Relaxed crystal structures

Ti7Sn3H2 (Cmmm), relaxed in r2SCAN:
{"group": "Cmmm", "cell": {"a": 4.174, "b": 22.087, "c": 3.974}, "sites": [["Ti", "2a", 0, 0, 0], ["Ti", "4i", 0, 0.2033, 0], ["Ti", "4i", 0, 0.4021, 0], ["Ti", "4j", 0, 0.0987, 0.5], ["Sn", "2c", 0.5, 0, 0.5], ["Sn", "4j", 0, 0.3081, 0.5], ["H", "4i", 0, 0.0926, 0]]}

Ti7Sn3H2 (Cmmm), relaxed in PBEsol:
{"group": "Cmmm", "cell": {"a": 4.124, "b": 21.589, "c": 3.988}, "sites": [["Ti", "2a", 0, 0, 0], ["Ti", "4i", 0, 0.2019, 0], ["Ti", "4i", 0, 0.4026, 0], ["Ti", "4j", 0, 0.0973, 0.5], ["Sn", "2c", 0.5, 0, 0.5], ["Sn", "4j", 0, 0.3079, 0.5], ["H", "4i", 0, 0.0963, 0]]}

Rh7Sn3H2 (Cmmm), relaxed in r2SCAN:
{"group": "Cmmm", "cell": {"a": 4.036, "b": 20.189, "c": 3.898}, "sites": [["Rh", "2a", 0, 0, 0], ["Rh", "4i", 0, 0.2019, 0], ["Rh", "4i", 0, 0.4015, 0], ["Rh", "4j", 0, 0.0969, 0.5], ["Sn", "2c", 0.5, 0, 0.5], ["Sn", "4j", 0, 0.3091, 0.5], ["H", "4i", 0, 0.101, 0]]}

Th3Co2Sn7 (Cmmm), relaxed in r2SCAN:
{"group": "Cmmm", "cell": {"a": 4.588, "b": 27.281, "c": 4.556}, "sites": [["Th", "2a", 0, 0, 0], ["Th", "4j", 0, 0.3156, 0.5], ["Co", "4i", 0, 0.1283, 0], ["Sn", "2c", 0.5, 0, 0.5], ["Sn", "4i", 0, 0.2182, 0], ["Sn", "4i", 0, 0.4099, 0], ["Sn", "4j", 0, 0.0903, 0.5]]}

Pr3Rh2Sn7 (Cmmm), relaxed in r2SCAN:
{"group": "Cmmm", "cell": {"a": 4.66, "b": 28.102, "c": 4.626}, "sites": [["Pr", "2a", 0, 0, 0], ["Pr", "4j", 0, 0.3168, 0.5], ["Rh", "4i", 0, 0.129, 0], ["Sn", "2c", 0.5, 0, 0.5], ["Sn", "4i", 0, 0.22, 0], ["Sn", "4i", 0, 0.4118, 0], ["Sn", "4j", 0, 0.0872, 0.5]]}

La3Cu2Sn7 (Cmmm), relaxed in r2SCAN:
{"group": "Cmmm", "cell": {"a": 4.653, "b": 28.103, "c": 4.695}, "sites": [["La", "2a", 0, 0, 0], ["La", "4j", 0, 0.3168, 0.5], ["Cu", "4i", 0, 0.1303, 0], ["Sn", "2c", 0.5, 0, 0.5], ["Sn", "4i", 0, 0.2204, 0], ["Sn", "4i", 0, 0.4122, 0], ["Sn", "4j", 0, 0.0881, 0.5]]}

LuNiSn4 (Cmmm), relaxed in r2SCAN:
{"group": "Cmmm", "cell": {"a": 4.363, "b": 28.274, "c": 4.398}, "sites": [["Lu", "4i", 0, 0.3073, 0], ["Ni", "4j", 0, 0.0524, 0.5], ["Sn", "2a", 0, 0, 0], ["Sn", "2c", 0.5, 0, 0.5], ["Sn", "4i", 0, 0.1094, 0], ["Sn", "4j", 0, 0.2145, 0.5], ["Sn", "4j", 0, 0.3902, 0.5]]}

Sr3Pd2Sn7 (Cmmm), relaxed in r2SCAN:
{"group": "Cmmm", "cell": {"a": 4.689, "b": 28.96, "c": 4.785}, "sites": [["Sr", "2a", 0, 0, 0], ["Sr", "4j", 0, 0.3187, 0.5], ["Pd", "4i", 0, 0.1299, 0], ["Sn", "2c", 0.5, 0, 0.5], ["Sn", "4i", 0, 0.2208, 0], ["Sn", "4i", 0, 0.4151, 0], ["Sn", "4j", 0, 0.0855, 0.5]]}

Sr3Cu2Sn7 (Cmmm), relaxed in r2SCAN:
{"group": "Cmmm", "cell": {"a": 4.675, "b": 28.634, "c": 4.762}, "sites": [["Sr", "2a", 0, 0, 0], ["Sr", "4j", 0, 0.317, 0.5], ["Cu", "4i", 0, 0.1308, 0], ["Sn", "2c", 0.5, 0, 0.5], ["Sn", "4i", 0, 0.2207, 0], ["Sn", "4i", 0, 0.4125, 0], ["Sn", "4j", 0, 0.0868, 0.5]]}

Ti5H (Cmmm), relaxed in r2SCAN:
{"group": "Cmmm", "cell": {"a": 4.263, "b": 19.56, "c": 4.266}, "sites": [["Ti", "2a", 0, 0, 0], ["Ti", "4i", 0, 0.2025, 0], ["Ti", "4i", 0, 0.4006, 0], ["Ti", "4j", 0, 0.0998, 0.5], ["Ti", "2c", 0.5, 0, 0.5], ["Ti", "4j", 0, 0.2993, 0.5], ["H", "4i", 0, 0.1005, 0]]}
